Relaxed point defects in CuMg2GaTe4 (I-42m)

Each is one defect in a periodic cell, named by the atoms that it adds and removes. Nearby atoms may have rearranged, and its site needn't be the most stable one. Unless it was free, the lattice is the bulk crystal's, which may come from another functional.

Ga in place of one Te atom (Cu6Ga7Mg12Te23, charge -3), loosely relaxed in r2SCAN:
48
Lattice="3.1126 -9.3377 -6.2941 3.1126 9.3377 -6.2941 9.3377 -3.1126 6.2941" pbc="T T T"
Mg 6.174 -3.086 -9.394
Te 7.848 -1.51 -7.804
Te 4.656 1.65 -7.752
Te 4.694 -4.645 -7.735
Ga 6.255 0.028 -6.363
Cu 9.323 -3.084 -6.323
Ga 5.959 -6.635 -5.774
Te 7.794 -4.652 -4.895
Te 14.028 -4.649 -4.899
Te 4.69 -1.541 -4.884
Te 10.906 -1.535 -4.877
Te 7.809 1.611 -4.858
Ga 4.122 -7.892 -4.819
Te 4.643 4.7 -4.832
Mg 5.998 -9.111 -3.48
Mg 3.155 -6.145 -3.272
Mg 9.26 -6.172 -3.163
Mg 6.266 -3.145 -3.205
Mg 12.5 -3.052 -3.187
Mg 3.196 0.049 -3.157
Mg 9.352 0.005 -3.184
Mg 6.172 3.092 -3.136
Te 7.667 -7.796 -1.584
Te 4.698 -4.687 -1.487
Te 10.923 -4.643 -1.498
Te 1.599 -1.555 -1.539
Te 7.765 -1.523 -1.481
Te 10.877 1.566 -1.45
Te 7.761 4.696 -1.483
Te 10.975 -10.925 -1.436
Te 4.678 1.557 -1.44
Ga 9.369 -9.231 -0.079
Cu 6.254 -6.232 -0.064
Cu 12.486 -6.2 -0.079
Ga 3.176 -3.09 -0.009
Ga 9.352 -3.086 -0.029
Cu 0.113 -0.123 -0.029
Cu 6.18 -0.024 -0.045
Cu 12.437 0.024 0.021
Ga 9.265 3.104 0.061
Te 10.867 -7.598 1.449
Te 7.725 -4.641 1.416
Te 4.692 -1.519 1.506
Te 10.891 -1.515 1.476
Te 7.687 1.5 1.475
Mg 9.281 -6.168 3.142
Mg 6.247 -3.051 3.179
Mg 9.357 0.086 3.209

Ga in place of one Te atom (Cu6Ga7Mg12Te23, charge +2, atomic moments summing to 0.6 μB), relaxed in r2SCAN:
48
Lattice="3.1126 -9.3377 -6.2941 3.1126 9.3377 -6.2941 9.3377 -3.1126 6.2941" pbc="T T T"
Mg 6.194 -3.148 -9.524
Mg 9.686 -0.435 -8.901
Mg 5.848 3.443 -8.929
Te 4.63 -4.621 -7.776
Te 7.657 -1.668 -7.689
Te 4.596 1.431 -7.716
Ga 6.295 -6.14 -6.359
Cu 3.149 -3.064 -6.323
Cu 9.332 -3.123 -6.303
Ga 6.216 -0.015 -6.201
Ga 12.476 -0.001 -6.184
Cu 9.36 3.112 -6.222
Ga 6.244 6.26 -6.206
Ga 4.476 -7.91 -5.731
Te 13.976 -4.681 -4.873
Te 4.651 4.64 -4.882
Te 7.808 -4.656 -4.807
Te 4.638 -1.592 -4.802
Te 10.855 -1.583 -4.841
Te 7.807 1.565 -4.836
Mg 9.363 -6.246 -3.156
Mg 12.39 -3.171 -3.181
Mg 3.152 0.068 -3.185
Mg 6.248 3.141 -3.183
Mg 6.243 -3.093 -3.134
Mg 9.34 0.005 -3.133
Te 10.912 -10.851 -1.467
Te 1.61 -1.51 -1.463
Te 4.727 1.568 -1.474
Te 10.942 1.559 -1.495
Te 7.764 4.724 -1.491
Te 7.834 -7.736 -1.359
Te 10.891 -4.703 -1.441
Te 4.743 -4.628 -1.355
Te 7.772 -1.524 -1.447
Cu 12.268 6.047 -0.186
Cu 12.459 -0.009 -0.056
Ga 9.321 3.106 -0.082
Ga 9.359 -3.08 -0.02
Cu 6.261 0.047 -0.035
Te 7.804 -4.655 1.441
Te 10.922 -1.512 1.433
Te 7.774 1.567 1.408
Te 11.031 -7.783 1.467
Te 4.675 -1.414 1.458
Mg 9.356 -6.199 3.109
Mg 6.24 -3.111 3.094
Mg 9.355 0.045 3.08

Ga in place of one Cu atom (Cu5Ga7Mg12Te24, charge +2), relaxed in r2SCAN:
48
Lattice="3.1126 -9.3377 -6.2941 3.1126 9.3377 -6.2941 9.3377 -3.1126 6.2941" pbc="T T T"
Ga 6.224 0.003 -12.58
Mg 6.287 -3.124 -9.399
Mg 9.354 -0.067 -9.381
Mg 6.159 3.142 -9.388
Te 4.634 -4.63 -7.759
Te 7.785 -1.573 -7.704
Te 4.656 1.568 -7.724
Ga 6.28 -6.165 -6.391
Cu 9.317 -3.132 -6.28
Ga 6.216 0.006 -6.259
Cu 3.116 3.109 -6.299
Ga 12.391 0.044 -6.201
Ga 6.28 6.173 -6.202
Te 7.807 1.579 -4.853
Te 4.683 -7.763 -4.819
Te 7.778 -4.668 -4.83
Te 13.988 -4.68 -4.822
Te 4.636 -1.577 -4.834
Te 10.855 -1.594 -4.84
Te 4.635 4.642 -4.839
Mg 9.315 -0.002 -3.154
Mg 3.137 0.058 -3.193
Mg 6.232 3.096 -3.164
Mg 12.38 3.095 -3.201
Mg 9.319 6.151 -3.194
Mg 9.346 -6.222 -3.149
Mg 6.219 -3.095 -3.146
Mg 12.419 -3.054 -3.097
Te 10.884 -10.885 -1.478
Te 7.778 -7.774 -1.462
Te 4.678 -4.676 -1.455
Te 10.911 -4.689 -1.463
Te 1.562 -1.564 -1.471
Te 7.761 -1.535 -1.459
Te 4.699 1.528 -1.452
Te 10.922 1.523 -1.465
Te 7.742 4.693 -1.457
Ga 9.288 3.058 -0.102
Cu 6.223 -6.234 -0.018
Cu 12.45 -6.199 -0.006
Ga 9.34 -3.103 -0.033
Cu 6.249 0.003 -0.004
Te 10.926 -7.744 1.449
Te 7.764 -4.685 1.404
Te 10.912 -1.542 1.424
Te 7.772 1.546 1.449
Te 4.708 -1.518 1.464
Mg 9.402 0.024 3.089

Ga in place of one Mg atom (Cu6Ga7Mg11Te24, charge -1), loosely relaxed in r2SCAN:
48
Lattice="3.1126 -9.3377 -6.2941 3.1126 9.3377 -6.2941 9.3377 -3.1126 6.2941" pbc="T T T"
Ga 5.927 3.101 -9.554
Mg 9.25 0.032 -9.469
Mg 6.253 -3.081 -9.423
Te 4.699 -4.669 -7.794
Te 7.802 -1.563 -7.709
Te 4.717 1.519 -7.559
Ga 6.318 -6.273 -6.356
Cu 9.361 -3.098 -6.299
Cu 3.106 3.063 -6.255
Cu 9.298 3.084 -6.343
Ga 6.215 6.202 -6.302
Cu 3.147 -9.28 -6.245
Ga 6.17 -0.12 -6.118
Te 4.65 -7.669 -4.852
Te 7.849 -4.663 -4.85
Te 14.043 -4.61 -4.811
Te 10.908 -1.553 -4.831
Te 7.856 1.536 -4.816
Te 4.647 4.652 -4.818
Te 4.603 -1.786 -4.712
Mg 9.38 -6.226 -3.159
Mg 6.299 3.117 -3.192
Mg 6.228 -3.262 -3.076
Mg 12.533 -3.007 -3.102
Mg 3.137 -0.072 -3.133
Mg 9.359 -0.01 -3.109
Te 4.79 1.486 -1.557
Te 7.734 -7.755 -1.522
Te 4.57 -4.787 -1.467
Te 10.937 -4.617 -1.515
Te 7.767 -1.579 -1.456
Te 7.796 4.71 -1.466
Te 10.904 -10.885 -1.441
Te 1.511 -1.528 -1.423
Te 10.949 1.528 -1.422
Cu 12.496 -6.211 -0.123
Ga 9.307 -9.284 -0.022
Ga 9.347 -3.129 0
Cu 6.237 -0.02 -0.016
Ga 9.369 3.141 0.004
Te 10.797 -7.531 1.261
Te 7.711 -4.664 1.431
Te 4.654 -1.507 1.44
Te 7.787 1.529 1.43
Te 10.912 -1.59 1.495
Mg 9.301 -6.183 3.143
Mg 6.222 -3.053 3.132
Mg 9.346 -0.004 3.147

Ga in place of one Mg atom (Cu16Ga17Mg31Te64, charge +1), relaxed in r2SCAN:
128
Lattice="12.4502 12.4502 0 -12.4502 12.4502 0 0 12.4502 12.5882" pbc="T T T"
Ga 3.118 3.168 0.005
Cu 0.012 6.219 0.048
Ga 9.345 15.504 0.003
Ga -3.105 15.567 0.004
Ga 3.113 21.783 0.008
Cu -0.007 24.921 0.044
Te -4.676 7.758 1.449
Te -7.768 10.927 1.445
Te -1.547 10.924 1.444
Te -4.681 13.996 1.45
Te -1.534 17.142 1.446
Te 4.681 17.138 1.443
Te -1.484 4.641 1.526
Te 1.539 7.794 1.465
Te 4.683 10.917 1.452
Te -10.961 14.047 1.525
Te 1.538 13.997 1.451
Te 7.753 13.984 1.462
Te -7.747 17.155 1.454
Te -4.679 20.225 1.457
Te 1.546 20.212 1.456
Te -1.538 23.349 1.459
Ga -0.001 3.115 3.148
Mg 3.119 6.245 3.114
Mg -6.221 9.345 3.144
Mg 6.223 9.343 3.149
Mg -0.002 9.373 3.149
Mg 9.332 12.439 3.12
Mg -3.108 12.465 3.149
Mg 3.11 12.461 3.143
Mg -6.204 15.569 3.146
Mg 0.002 15.571 3.147
Mg 6.206 15.57 3.144
Mg -3.099 18.684 3.142
Mg 0.002 21.773 3.148
Mg 3.119 18.674 3.15
Mg 9.327 18.693 3.179
Mg 3.135 24.899 3.176
Te -1.578 7.822 4.839
Te -4.644 10.884 4.836
Te 1.579 10.89 4.843
Te -7.772 14.023 4.837
Te -1.566 14.031 4.845
Te 4.65 14.027 4.846
Te -10.926 17.053 4.765
Te -4.637 17.108 4.834
Te 1.582 17.102 4.841
Te 7.786 17.106 4.83
Te -7.808 20.241 4.845
Te 4.662 20.251 4.84
Te -4.636 23.334 4.845
Te 1.591 23.317 4.831
Te -1.521 26.533 4.776
Te -1.566 20.247 4.851
Cu -9.346 15.55 6.248
Cu 3.114 9.344 6.291
Cu -3.118 9.351 6.304
Ga 6.221 12.448 6.286
Ga 0.001 12.455 6.295
Cu -3.104 15.567 6.292
Cu 3.116 15.566 6.301
Cu 9.35 15.572 6.255
Ga -6.219 18.666 6.284
Ga 0.01 18.668 6.294
Ga 6.221 18.677 6.304
Ga 12.395 18.675 6.29
Cu -3.107 21.782 6.303
Cu 3.126 21.782 6.298
Ga 0.062 24.9 6.29
Ga 6.243 24.893 6.308
Te -4.646 14.036 7.749
Te 1.575 14.028 7.747
Te -7.817 17.099 7.718
Te -10.884 20.228 7.714
Te -4.655 20.242 7.748
Te 1.571 20.255 7.745
Te 7.797 20.253 7.743
Te 4.655 23.333 7.749
Te -1.563 23.357 7.72
Te -4.638 26.481 7.718
Te 1.586 26.494 7.741
Te -1.586 29.542 7.746
Te -1.566 10.882 7.752
Te -1.571 17.109 7.752
Te 4.654 17.104 7.756
Te -7.8 23.337 7.755
Mg 0.013 9.35 9.441
Mg -3.113 12.45 9.438
Mg 3.106 12.46 9.447
Mg -6.221 15.58 9.44
Mg 0.009 15.575 9.432
Mg -9.337 18.674 9.433
Mg -3.105 18.678 9.447
Mg 3.119 18.692 9.439
Mg 9.332 18.689 9.445
Mg -6.221 21.793 9.439
Mg -0.001 21.792 9.44
Mg 6.231 21.796 9.441
Mg -3.104 24.916 9.433
Mg 3.124 24.905 9.444
Mg -6.217 28.016 9.443
Mg 0.004 28.021 9.452
Te -1.513 13.983 11.134
Te 1.533 17.156 11.145
Te -7.765 20.22 11.127
Te 4.691 20.225 11.134
Te -4.675 23.367 11.127
Te 1.539 23.37 11.131
Te 7.772 23.366 11.137
Te -1.535 26.447 11.132
Te 4.697 26.449 11.128
Te -4.679 29.589 11.136
Te 1.548 29.591 11.134
Te -1.525 32.669 11.127
Te -4.654 17.132 11.167
Te -1.527 20.201 11.158
Te -10.912 23.385 11.168
Te -7.784 26.452 11.16
Cu -6.227 18.675 12.585
Cu 6.242 18.692 12.579
Ga -3.109 21.79 12.586
Ga 3.119 21.8 12.578
Ga 9.34 21.78 12.575
Cu -6.215 24.907 12.582
Cu 0.003 24.907 12.586
Cu 6.221 24.895 12.582
Ga 3.114 28.007 12.583
Cu 0.009 31.126 12.586

One Cu vacancy (Cu15Ga16Mg32Te64, charge -1), relaxed in r2SCAN:
127
Lattice="12.4502 12.4502 0 -12.4502 12.4502 0 0 12.4502 12.5882" pbc="T T T"
Cu 0.003 6.21 -0.001
Ga 3.115 9.334 0.011
Cu 0.001 12.449 0.001
Cu 6.245 12.451 0.002
Ga -3.115 15.557 0.01
Cu -0.001 18.688 -0.001
Cu 6.228 18.672 0.011
Ga -9.34 15.556 0.053
Ga -3.109 21.785 0.055
Te -1.552 4.679 1.442
Te -7.775 10.896 1.441
Te -10.91 13.986 1.404
Te 1.551 20.221 1.448
Te -1.533 23.362 1.396
Te -4.683 7.771 1.458
Te 1.534 7.766 1.459
Te -1.545 10.91 1.452
Te 4.687 10.917 1.454
Te -4.694 13.986 1.457
Te 1.539 13.993 1.457
Te 7.775 14.002 1.45
Te -1.541 17.138 1.453
Te 4.679 17.13 1.453
Te -7.748 17.158 1.456
Te -4.708 20.198 1.461
Mg -3.098 6.224 3.138
Mg -6.231 9.352 3.139
Mg -9.356 12.49 3.098
Mg -12.411 15.541 3.097
Mg -6.23 15.569 3.148
Mg 6.229 15.553 3.14
Mg -9.334 18.677 3.149
Mg -3.114 18.683 3.148
Mg 3.103 18.681 3.14
Mg -0.04 21.81 3.098
Mg -3.086 24.859 3.099
Mg -0.001 9.343 3.155
Mg -3.113 12.455 3.153
Mg 3.112 12.452 3.155
Mg -0.004 15.565 3.154
Mg -6.224 21.79 3.15
Te -4.646 10.873 4.845
Te 1.571 10.881 4.849
Te -7.795 14.014 4.835
Te -10.882 17.101 4.829
Te -4.646 17.1 4.84
Te 1.578 17.098 4.846
Te 7.799 17.106 4.83
Te -1.562 20.249 4.835
Te 4.658 20.246 4.836
Te -7.797 20.252 4.849
Te -4.649 23.337 4.832
Te 1.575 23.327 4.804
Te -1.567 26.47 4.811
Te -1.573 7.801 4.851
Te -1.568 14.019 4.852
Te 4.651 14.027 4.851
Ga -6.226 12.448 6.292
Ga -0.004 12.441 6.325
Cu -9.339 15.557 6.282
Cu -3.111 15.56 6.299
Cu 3.106 15.554 6.317
Cu 9.343 15.554 6.271
Ga -6.224 18.668 6.292
Ga -0.006 18.669 6.293
Ga 6.226 18.669 6.293
Cu -9.338 21.787 6.301
Cu -3.109 21.788 6.284
Cu 3.107 21.791 6.272
Cu 9.344 21.791 6.316
Ga -6.226 24.888 6.294
Ga 0.003 24.892 6.26
Ga 0.005 31.116 6.292
Te -4.656 14.016 7.747
Te -7.802 17.098 7.741
Te -10.888 20.246 7.749
Te -4.653 20.252 7.737
Te 1.572 20.252 7.737
Te -1.571 23.332 7.738
Te 4.646 23.325 7.741
Te -4.653 26.477 7.738
Te 1.567 26.469 7.733
Te -1.58 29.549 7.742
Te -1.575 10.878 7.782
Te 1.564 14.02 7.775
Te -1.569 17.104 7.753
Te 4.651 17.108 7.756
Te 7.791 20.246 7.752
Te -7.803 23.337 7.756
Mg -6.22 15.569 9.437
Mg -9.335 18.678 9.437
Mg -3.118 18.678 9.436
Mg 3.1 18.677 9.448
Mg -6.228 21.788 9.437
Mg 0 21.793 9.433
Mg 6.231 21.804 9.448
Mg -3.113 24.902 9.433
Mg 3.111 24.906 9.434
Mg -6.23 28.005 9.448
Mg 0.003 28.013 9.433
Mg -3.105 31.132 9.448
Mg -3.096 12.493 9.484
Mg -0.041 15.545 9.486
Mg -12.409 21.807 9.485
Mg -9.367 24.861 9.488
Te 1.553 17.129 11.142
Te -4.702 17.157 11.13
Te -7.74 20.192 11.125
Te -1.532 20.213 11.127
Te 4.685 20.223 11.129
Te -4.686 23.365 11.133
Te 1.544 23.361 11.136
Te 7.775 23.35 11.143
Te -1.539 26.442 11.131
Te 4.694 26.436 11.129
Te -7.774 26.451 11.136
Te -4.68 29.581 11.135
Te 1.538 29.588 11.134
Te -1.55 32.672 11.138
Te -1.539 13.987 11.177
Te -10.917 23.359 11.189
Ga -3.109 15.556 12.531
Ga -9.339 21.781 12.529
Cu 6.226 18.675 12.579
Ga -3.112 21.782 12.576
Cu -6.243 24.899 12.585
Ga 3.115 28.007 12.577

Mg in place of one Ga atom (Cu16Ga15Mg33Te64, charge -1), relaxed in r2SCAN:
128
Lattice="12.4502 12.4502 0 -12.4502 12.4502 0 0 12.4502 12.5882" pbc="T T T"
Cu 0.011 6.221 0
Cu -6.226 12.458 0
Ga -9.347 15.545 0.01
Ga 9.334 15.563 0.009
Cu -6.226 18.67 0
Cu -0.009 18.667 0
Cu 6.227 18.673 0.002
Ga -3.103 21.786 0.006
Ga 3.118 21.776 0.009
Cu -0.001 24.898 0.013
Te -1.545 4.703 1.438
Te -7.753 10.909 1.437
Te -1.544 10.906 1.448
Te 4.678 10.907 1.449
Te 1.538 13.989 1.449
Te 7.745 13.993 1.439
Te 1.538 20.196 1.44
Te -4.691 7.763 1.465
Te 1.542 7.763 1.458
Te -10.914 13.992 1.471
Te -4.687 13.992 1.458
Te -7.77 17.131 1.452
Te -1.548 17.129 1.451
Te 4.683 17.136 1.457
Te -4.689 20.216 1.454
Te -1.547 23.357 1.462
Mg -0.007 9.333 3.146
Mg 6.223 9.345 3.147
Mg -3.117 12.443 3.145
Mg 3.117 12.459 3.145
Mg 9.342 12.496 3.144
Mg 0.003 15.566 3.145
Mg -3.108 18.68 3.148
Mg 0.039 21.791 3.145
Mg 3.109 24.86 3.15
Mg -6.231 15.558 3.152
Mg 6.229 15.568 3.152
Mg 12.407 15.565 3.151
Mg -9.341 18.67 3.153
Mg 3.112 18.681 3.151
Mg 9.337 18.672 3.154
Mg 6.212 21.786 3.153
Te -4.652 10.868 4.842
Te 1.575 10.877 4.833
Te -7.801 14.016 4.838
Te -1.571 14.018 4.839
Te 4.655 14.027 4.848
Te -10.873 17.09 4.836
Te -4.655 17.107 4.832
Te 1.569 17.106 4.843
Te 7.794 17.108 4.847
Te -7.792 20.243 4.838
Te -1.574 20.258 4.832
Te -4.648 23.335 4.822
Te 1.64 23.257 4.783
Te -1.637 26.538 4.787
Te -1.567 7.79 4.851
Te 4.659 20.236 4.853
Cu 3.118 9.335 6.288
Ga -0.001 12.441 6.294
Cu -9.31 15.576 6.304
Cu -3.118 15.56 6.285
Cu 3.111 15.565 6.303
Cu 9.33 15.575 6.294
Ga -6.226 18.669 6.305
Ga -0.01 18.687 6.293
Ga 6.227 18.667 6.283
Cu -3.138 21.777 6.286
Cu 3.118 21.763 6.295
Cu 9.339 21.778 6.302
Ga -6.208 24.898 6.293
Mg 0.002 24.895 6.295
Ga 6.208 24.886 6.292
Ga 0.007 31.098 6.301
Te -4.66 14.019 7.74
Te -1.583 17.105 7.746
Te -10.874 20.245 7.744
Te -4.664 20.243 7.735
Te -7.795 23.331 7.747
Te -1.573 10.876 7.756
Te 1.565 14.022 7.751
Te -7.787 17.112 7.75
Te 4.653 17.106 7.756
Te 7.794 20.239 7.751
Te 1.558 20.251 7.755
Te -1.643 23.26 7.799
Te 4.643 23.324 7.757
Te -4.646 26.469 7.753
Te 1.643 26.536 7.802
Te -1.566 29.54 7.763
Mg -3.117 12.458 9.443
Mg -6.224 15.564 9.441
Mg -0.009 15.57 9.443
Mg -3.118 18.688 9.436
Mg 3.102 18.68 9.437
Mg -12.441 21.785 9.445
Mg -6.218 21.79 9.438
Mg -0.047 21.794 9.44
Mg 6.224 21.79 9.437
Mg -9.338 24.897 9.444
Mg -3.112 24.855 9.439
Mg 3.113 24.938 9.443
Mg -6.22 28.009 9.437
Mg 0.049 28.005 9.444
Mg -3.107 31.119 9.439
Mg 3.114 31.122 9.443
Te -1.54 13.992 11.138
Te -4.681 17.138 11.133
Te 1.544 17.13 11.137
Te -7.759 20.215 11.129
Te -1.539 20.197 11.149
Te 4.686 20.213 11.132
Te -10.907 23.359 11.144
Te 1.543 23.355 11.123
Te 7.771 23.354 11.134
Te -7.764 26.443 11.131
Te -1.538 26.436 11.118
Te 4.707 26.439 11.149
Te -4.681 29.582 11.138
Te -1.538 32.664 11.131
Te -4.701 23.356 11.155
Te 1.547 29.599 11.154
Ga -3.119 21.774 12.583
Ga 3.103 21.785 12.579
Cu -0.001 24.893 12.576
Cu 6.229 24.885 12.586
Ga -3.105 27.993 12.578
Ga 3.12 28.009 12.583
